Relaxed structures from a DFT study of Al(CH3)Cl2 adsorbed on Al/Co-terminated CoAl(110)

They can include metastable forms and reference structures, such as a clean host or a free molecule. Learned potentials proposed many of the starting structures, and made any amorphous part.

A slab (Al33CCl2Co32H3), relaxed in rev-vdW-DF2 with the first 32 atoms held:
71
Lattice="9.8332 0 0 -3.2777 9.2708 0 0 0 25" pbc="T T F"
Al 0 0 6
Co 2.458 0 6
Al 4.917 0 6
Co 7.375 0 6
Co -0.819 2.318 6
Al 1.639 2.318 6
Co 4.097 2.318 6
Al 6.555 2.318 6
Al -1.639 4.635 6
Co 0.819 4.635 6
Al 3.278 4.635 6
Co 5.736 4.635 6
Co -2.458 6.953 6
Al 0 6.953 6
Co 2.458 6.953 6
Al 4.917 6.953 6
Co 0.819 1.159 8.007
Al 3.278 1.159 8.007
Co 5.736 1.159 8.007
Al 8.194 1.159 8.007
Al 0 3.477 8.007
Co 2.458 3.477 8.007
Al 4.917 3.477 8.007
Co 7.375 3.477 8.007
Co -0.819 5.794 8.007
Al 1.639 5.794 8.007
Co 4.097 5.794 8.007
Al 6.555 5.794 8.007
Al -1.639 8.112 8.007
Co 0.819 8.112 8.007
Al 3.278 8.112 8.007
Co 5.736 8.112 8.007
Co 2.443 0.017 10.009
Al 4.918 0.001 10.002
Co -0.803 2.306 10.006
Al 1.637 2.312 10.044
Co 4.094 2.319 9.99
Al 6.55 2.322 10.002
Co 0.828 4.631 9.985
Al 3.282 4.633 10.01
Co 5.734 4.638 9.99
Al 8.193 4.634 10.002
Al 0.011 6.945 10.004
Co 2.465 6.947 9.985
Al 4.921 6.956 10.044
Co 7.354 6.962 10.009
Co 4.113 9.259 10.006
Al 0 0 10.085
Co 5.752 1.151 11.921
Co 2.488 3.489 11.936
Co 7.388 3.465 11.921
Co -0.804 5.77 11.922
Co 4.096 5.761 11.936
Co 0.848 8.105 11.922
Al 8.166 1.178 12.049
Al -1.565 8.06 12.006
Co 0.866 1.151 12.141
Al 3.336 1.151 12.108
Al -0.009 3.507 12.071
Al 4.941 3.459 12.148
Al 6.583 5.742 12.108
Al 1.641 5.793 12.143
Al 3.247 8.11 12.072
Co 5.759 8.071 12.141
Al -2.767 8.911 14.214
Cl 0.599 1.873 14.441
Cl 4.992 8.077 14.44
H -1.582 6.991 15.43
H -0.564 8.454 15.441
C -1.596 8.086 15.547
H -1.95 8.324 16.562

A slab (Al33CCl2Co32H3), relaxed in rev-vdW-DF2 with the first 32 atoms held:
71
Lattice="9.8332 0 0 -3.2777 9.2708 0 0 0 25" pbc="T T F"
Al 0 0 6
Co 2.458 0 6
Al 4.917 0 6
Co 7.375 0 6
Co -0.819 2.318 6
Al 1.639 2.318 6
Co 4.097 2.318 6
Al 6.555 2.318 6
Al -1.639 4.635 6
Co 0.819 4.635 6
Al 3.278 4.635 6
Co 5.736 4.635 6
Co -2.458 6.953 6
Al 0 6.953 6
Co 2.458 6.953 6
Al 4.917 6.953 6
Co 0.819 1.159 8.007
Al 3.278 1.159 8.007
Co 5.736 1.159 8.007
Al 8.194 1.159 8.007
Al 0 3.477 8.007
Co 2.458 3.477 8.007
Al 4.917 3.477 8.007
Co 7.375 3.477 8.007
Co -0.819 5.794 8.007
Al 1.639 5.794 8.007
Co 4.097 5.794 8.007
Al 6.555 5.794 8.007
Al -1.639 8.112 8.007
Co 0.819 8.112 8.007
Al 3.278 8.112 8.007
Co 5.736 8.112 8.007
Al 0.013 0.016 9.996
Al 4.914 0.003 10.007
Co 7.387 0.01 10.003
Al 1.634 2.314 10.018
Co 4.089 2.322 9.996
Al 6.554 2.317 10.015
Co 9.005 2.31 10.017
Al -1.634 4.632 10.013
Co 0.826 4.627 9.995
Co 5.719 4.646 10.015
Al -0.001 6.949 10.006
Co 2.467 6.943 10.009
Al 4.911 6.943 10.03
Co -2.456 6.956 9.98
Co -0.817 9.269 9.994
Al 3.28 4.639 10.053
Co 0.807 1.152 11.939
Co 5.726 1.163 11.924
Co 2.443 3.446 11.949
Co 7.378 3.462 11.928
Co -0.798 5.789 11.931
Co 0.819 8.094 11.924
Co 5.771 8.132 11.907
Al 3.27 1.135 12.138
Al 4.919 3.465 12.117
Al 1.629 5.783 12.104
Co 4.134 5.808 12.083
Al 6.609 5.807 12.091
Al -1.642 8.098 12.142
Al 3.276 8.142 12.055
Al -0.013 3.462 12.151
Al 8.181 1.122 12.365
Al 5.584 8.004 14.241
Cl 3.969 6.274 14.397
Cl 7.803 0.69 14.845
H 7.345 6.61 15.511
C 6.867 7.59 15.663
H -2.173 8.355 15.693
H 6.368 7.58 16.645

A slab (Al33CCl2Co32H3), relaxed in rev-vdW-DF2 with the first 32 atoms held:
71
Lattice="9.8332 0 0 -3.2777 9.2708 0 0 0 25" pbc="T T F"
Al 0 0 6
Co 2.458 0 6
Al 4.917 0 6
Co 7.375 0 6
Co -0.819 2.318 6
Al 1.639 2.318 6
Co 4.097 2.318 6
Al 6.555 2.318 6
Al -1.639 4.635 6
Co 0.819 4.635 6
Al 3.278 4.635 6
Co 5.736 4.635 6
Co -2.458 6.953 6
Al 0 6.953 6
Co 2.458 6.953 6
Al 4.917 6.953 6
Co 0.819 1.159 8.007
Al 3.278 1.159 8.007
Co 5.736 1.159 8.007
Al 8.194 1.159 8.007
Al 0 3.477 8.007
Co 2.458 3.477 8.007
Al 4.917 3.477 8.007
Co 7.375 3.477 8.007
Co -0.819 5.794 8.007
Al 1.639 5.794 8.007
Co 4.097 5.794 8.007
Al 6.555 5.794 8.007
Al -1.639 8.112 8.007
Co 0.819 8.112 8.007
Al 3.278 8.112 8.007
Co 5.736 8.112 8.007
Al 0.001 0.005 10.043
Co 2.442 0.012 10.007
Co -0.804 2.3 10.008
Co 4.078 2.329 10.002
Al 6.555 2.314 9.998
Co 0.844 4.625 10.014
Co 5.729 4.643 9.98
Al 8.183 4.643 10.004
Co 2.46 6.948 9.992
Al 0.002 6.955 10.001
Al 4.912 6.956 10.009
Co 7.367 6.957 9.984
Al 1.645 9.265 10.004
Co 4.102 9.269 9.99
Al 1.641 2.32 10.088
Al 3.272 4.633 10.055
Co 5.727 1.169 11.919
Co 7.34 3.477 11.919
Co -0.831 5.824 11.918
Co 4.105 5.833 11.942
Co 0.807 8.117 11.923
Co 5.707 8.097 11.936
Al 3.314 1.138 12.048
Al -0.082 3.533 11.999
Al 4.939 3.484 12.043
Co 0.777 1.172 12.126
Al 8.142 1.162 12.119
Al 1.621 5.832 12.117
Al 6.555 5.794 12.143
Al -1.636 8.086 12.072
Co 2.46 3.499 12.214
Al 3.253 8.13 12.151
Al 1.299 2.724 14.092
H 4.194 3.025 14.335
C 3.22 3.537 14.335
Cl 1.121 0.547 14.501
H 3.357 4.607 14.528
H 2.816 3.175 15.325
Cl 0.036 3.715 15.5

A slab (Al33CCl2Co32H3), relaxed in rev-vdW-DF2 with the first 32 atoms held:
71
Lattice="9.8332 0 0 -3.2777 9.2708 0 0 0 25" pbc="T T F"
Al 0 0 6
Co 2.458 0 6
Al 4.917 0 6
Co 7.375 0 6
Co -0.819 2.318 6
Al 1.639 2.318 6
Co 4.097 2.318 6
Al 6.555 2.318 6
Al -1.639 4.635 6
Co 0.819 4.635 6
Al 3.278 4.635 6
Co 5.736 4.635 6
Co -2.458 6.953 6
Al 0 6.953 6
Co 2.458 6.953 6
Al 4.917 6.953 6
Co 0.819 1.159 8.007
Al 3.278 1.159 8.007
Co 5.736 1.159 8.007
Al 8.194 1.159 8.007
Al 0 3.477 8.007
Co 2.458 3.477 8.007
Al 4.917 3.477 8.007
Co 7.375 3.477 8.007
Co -0.819 5.794 8.007
Al 1.639 5.794 8.007
Co 4.097 5.794 8.007
Al 6.555 5.794 8.007
Al -1.639 8.112 8.007
Co 0.819 8.112 8.007
Al 3.278 8.112 8.007
Co 5.736 8.112 8.007
Al -0.001 0 10.013
Co 7.377 0.008 10.007
Al 1.639 2.32 10.006
Co 4.104 2.323 10.007
Al 6.558 2.321 10.022
Co 9.008 2.308 10.025
Al -1.637 4.638 10.012
Co 0.817 4.641 9.992
Al 3.278 4.635 10.013
Co 5.729 4.627 10.025
Co -2.452 6.953 9.992
Al 0 6.952 10.018
Co 2.457 6.953 9.998
Al 4.919 6.954 10.006
Co -0.819 9.27 9.998
Al 1.631 9.26 9.997
Co 5.723 1.14 11.925
Co 0.82 1.164 11.924
Co 2.459 3.477 11.918
Co 7.384 3.489 11.925
Co -0.817 5.797 11.942
Co 4.103 5.797 11.924
Co 0.819 8.111 11.936
Co 5.737 8.113 11.919
Al 3.288 1.17 12.122
Al 0.013 3.487 12.123
Al 1.643 5.795 12.134
Al 6.561 5.81 12.123
Al -1.639 8.116 12.135
Al 3.285 8.125 12.123
Al 8.175 1.143 12.328
Al 4.909 3.452 12.326
Al 5.811 1.262 14.291
Cl 8.082 1.367 14.77
Cl 5.139 3.434 14.767
H 2.076 8.346 15.548
H 3.904 0.106 15.554
C 5.002 0.115 15.655
H 5.251 0.456 16.671

A slab (Al33CCl2Co32H3), relaxed in rev-vdW-DF2 with the first 32 atoms held:
71
Lattice="9.8332 0 0 -3.2777 9.2708 0 0 0 25" pbc="T T F"
Al 0 0 6
Co 2.458 0 6
Al 4.917 0 6
Co 7.375 0 6
Co -0.819 2.318 6
Al 1.639 2.318 6
Co 4.097 2.318 6
Al 6.555 2.318 6
Al -1.639 4.635 6
Co 0.819 4.635 6
Al 3.278 4.635 6
Co 5.736 4.635 6
Co -2.458 6.953 6
Al 0 6.953 6
Co 2.458 6.953 6
Al 4.917 6.953 6
Co 0.819 1.159 8.007
Al 3.278 1.159 8.007
Co 5.736 1.159 8.007
Al 8.194 1.159 8.007
Al 0 3.477 8.007
Co 2.458 3.477 8.007
Al 4.917 3.477 8.007
Co 7.375 3.477 8.007
Co -0.819 5.794 8.007
Al 1.639 5.794 8.007
Co 4.097 5.794 8.007
Al 6.555 5.794 8.007
Al -1.639 8.112 8.007
Co 0.819 8.112 8.007
Al 3.278 8.112 8.007
Co 5.736 8.112 8.007
Co 2.457 0.003 9.998
Al 4.919 0.001 10.032
Co 7.368 0.006 10.016
Co -0.82 2.32 9.992
Al 1.635 2.312 10.038
Co 4.104 2.305 10.012
Al 6.535 2.317 10.026
Al -1.631 4.644 10.003
Co 0.826 4.629 9.994
Al 3.279 4.637 10.008
Co 5.748 4.637 9.996
Al 0.008 6.942 10.013
Co 2.46 6.952 9.985
Al 4.923 6.952 10.039
Co 7.366 6.953 10.003
Al -3.273 9.267 10.012
Co 2.476 3.493 11.943
Co -0.807 5.76 11.941
Co 4.079 5.777 11.944
Co 0.842 8.091 11.932
Co 0.835 1.063 11.998
Al 8.162 1.219 11.996
Co 7.384 3.482 11.961
Co 5.818 8.129 12.003
Co 5.728 1.133 12.069
Al 3.255 1.162 12.1
Al 0.013 3.456 12.102
Al 4.918 3.51 12.077
Al 1.635 5.786 12.148
Al 6.551 5.779 12.149
Al -1.553 8.036 12.075
Al 3.305 8.07 12.065
Cl 9.421 0.309 13.836
Al 7.065 2.959 14.142
Cl 5.729 1.113 14.454
C 7.566 3.564 15.932
H 8.197 4.463 15.877
H 8.123 2.775 16.462
H 6.672 3.798 16.531

A slab (Al33CCl2Co32H3), relaxed in rev-vdW-DF2 with the first 32 atoms held:
71
Lattice="9.8332 0 0 -3.2777 9.2708 0 0 0 25" pbc="T T F"
Al 0 0 6
Co 2.458 0 6
Al 4.917 0 6
Co 7.375 0 6
Co -0.819 2.318 6
Al 1.639 2.318 6
Co 4.097 2.318 6
Al 6.555 2.318 6
Al -1.639 4.635 6
Co 0.819 4.635 6
Al 3.278 4.635 6
Co 5.736 4.635 6
Co -2.458 6.953 6
Al 0 6.953 6
Co 2.458 6.953 6
Al 4.917 6.953 6
Co 0.819 1.159 8.007
Al 3.278 1.159 8.007
Co 5.736 1.159 8.007
Al 8.194 1.159 8.007
Al 0 3.477 8.007
Co 2.458 3.477 8.007
Al 4.917 3.477 8.007
Co 7.375 3.477 8.007
Co -0.819 5.794 8.007
Al 1.639 5.794 8.007
Co 4.097 5.794 8.007
Al 6.555 5.794 8.007
Al -1.639 8.112 8.007
Co 0.819 8.112 8.007
Al 3.278 8.112 8.007
Co 5.736 8.112 8.007
Al 0.007 -0.001 10.039
Co 2.449 0 10.003
Co 7.377 -0.001 9.985
Al 1.643 2.313 10.012
Co 4.096 2.321 9.997
Al 6.558 2.319 10.032
Co 9.006 2.323 10.016
Co 0.819 4.638 9.992
Al 3.274 4.629 10.038
Co 5.742 4.623 10.012
Al 8.174 4.635 10.026
Co 2.465 6.947 9.994
Co -2.446 6.955 9.996
Al 0.008 6.962 10.003
Al 4.917 6.955 10.008
Al 1.647 9.26 10.013
Co 5.759 1.138 11.932
Co 4.115 5.811 11.943
Co 0.832 8.078 11.941
Co 5.718 8.095 11.944
Co 0.901 1.176 12.003
Co 2.474 3.38 11.998
Al -0.032 3.536 11.995
Co -0.81 5.8 11.961
Al 3.364 1.083 12.075
Al 8.222 1.117 12.066
Al 4.894 3.48 12.1
Co 7.367 3.451 12.069
Al 1.652 5.774 12.101
Al 6.557 5.828 12.077
Al -1.644 8.096 12.15
Al 3.274 8.104 12.148
Cl 1.226 2.628 13.837
Al -1.126 5.273 14.141
Cl 7.364 3.432 14.454
C -0.617 5.873 15.93
H 0.044 6.75 15.874
H -0.091 5.07 16.471
H -1.508 6.142 16.52

A slab (Al33CCl2Co32H3), relaxed in rev-vdW-DF2 with the first 32 atoms held:
71
Lattice="9.8332 0 0 -3.2777 9.2708 0 0 0 25" pbc="T T F"
Al 0 0 6
Co 2.458 0 6
Al 4.917 0 6
Co 7.375 0 6
Co -0.819 2.318 6
Al 1.639 2.318 6
Co 4.097 2.318 6
Al 6.555 2.318 6
Al -1.639 4.635 6
Co 0.819 4.635 6
Al 3.278 4.635 6
Co 5.736 4.635 6
Co -2.458 6.953 6
Al 0 6.953 6
Co 2.458 6.953 6
Al 4.917 6.953 6
Co 0.819 1.159 8.007
Al 3.278 1.159 8.007
Co 5.736 1.159 8.007
Al 8.194 1.159 8.007
Al 0 3.477 8.007
Co 2.458 3.477 8.007
Al 4.917 3.477 8.007
Co 7.375 3.477 8.007
Co -0.819 5.794 8.007
Al 1.639 5.794 8.007
Co 4.097 5.794 8.007
Al 6.555 5.794 8.007
Al -1.639 8.112 8.007
Co 0.819 8.112 8.007
Al 3.278 8.112 8.007
Co 5.736 8.112 8.007
Co 2.452 0.001 9.997
Al 1.644 2.317 10.002
Co 4.105 2.31 9.994
Al 6.568 2.329 10.027
Co 9.007 2.324 10.01
Al -1.627 4.628 10.037
Co 0.824 4.637 9.987
Al 3.278 4.638 10.041
Co 5.741 4.628 10.014
Co -2.458 6.961 9.994
Al 0.003 6.955 9.994
Co 2.469 6.953 10.008
Al 4.917 6.954 10.01
Al 1.618 9.266 10.01
Co 4.087 9.263 10.001
Al 6.557 9.263 10.041
Co 0.854 1.197 11.942
Co 2.433 3.438 11.942
Co -0.76 5.834 11.927
Co 0.787 8.07 11.929
Al 8.236 1.099 12.042
Co 5.757 1.179 11.953
Co 4.201 5.816 11.994
Al 6.658 5.75 12.03
Co 5.744 8.009 11.998
Co 7.394 3.448 12.079
Al 0.019 3.493 12.112
Al 4.865 3.468 12.073
Al 1.68 5.774 12.116
Al -1.647 8.135 12.149
Al 3.178 8.178 12.095
Al 3.313 1.141 12.152
Cl 4.53 7.237 13.842
Al 6.095 1.602 14.145
Cl 7.31 3.511 14.487
H 1.84 9.211 15.828
C 5.728 0.852 15.912
H 6.67 0.596 16.423
H 5.193 1.577 16.546
